Relaxed structures: Ni(111) on Na2O(111) (antifluorite structure)

The metal film is strained to fit the substrate, and the learned potential PET-MAD placed it. DFT then relaxed the substrate's upper half and the film's two nearest planes, with the rest of the film rigid.

The substrate's slab alone (18 Na and 9 O atoms), relaxed in r2SCAN+rVV10:
27
Lattice="-5.8101 3.3545 0 -5.8102 -3.3545 0 0 0 27.7218" pbc="T T F"
Na -5.812 -1.12 5.5
Na -7.748 2.235 5.5
Na -3.875 2.235 5.5
O -9.685 1.117 6.307
O -5.812 1.117 6.307
O -1.938 1.117 6.307
Na -7.748 -0.002 7.095
Na -3.875 -0.002 7.095
Na -5.812 3.353 7.095
Na -3.874 -2.237 8.681
Na -5.81 1.118 8.681
Na -1.937 1.118 8.681
O -7.747 0 9.472
O -3.873 0 9.472
O 0 0 9.472
Na -5.811 -1.119 10.263
Na -1.937 -1.119 10.263
Na -3.874 2.236 10.263
Na -7.749 -0.001 11.848
Na -3.875 -0.001 11.848
Na -0.002 -0.001 11.848
O -5.812 -1.12 12.636
O -7.749 2.234 12.636
O -3.875 2.234 12.636
Na -3.877 -2.238 13.443
Na -5.813 1.116 13.443
Na -1.94 1.116 13.443

The strained film alone (28 Ni atoms), relaxed in r2SCAN+rVV10:
28
Lattice="-5.8101 3.3545 0 -5.8102 -3.3545 0 0 0 27.7218" pbc="T T F"
Ni -5.324 -2.725 15.853
Ni -3.664 -0.808 15.853
Ni -6.154 -0.328 15.853
Ni -8.644 0.151 15.853
Ni -2.004 1.109 15.853
Ni -4.494 1.588 15.853
Ni -6.984 2.068 15.853
Ni -3.941 -2.248 17.794
Ni -6.431 -1.768 17.794
Ni -8.921 -1.289 17.794
Ni -2.281 -0.331 17.794
Ni -4.771 0.148 17.794
Ni -7.261 0.628 17.794
Ni -5.601 2.545 17.794
Ni -5.048 -1.292 19.745
Ni -7.538 -0.813 19.745
Ni -10.029 -0.334 19.745
Ni -0.898 0.146 19.745
Ni -3.388 0.625 19.745
Ni -5.878 1.104 19.745
Ni -8.368 1.583 19.745
Ni -5.325 -2.73 21.746
Ni -3.665 -0.813 21.746
Ni -6.155 -0.334 21.746
Ni -8.645 0.146 21.746
Ni -2.005 1.104 21.746
Ni -4.495 1.583 21.746
Ni -6.985 2.062 21.746
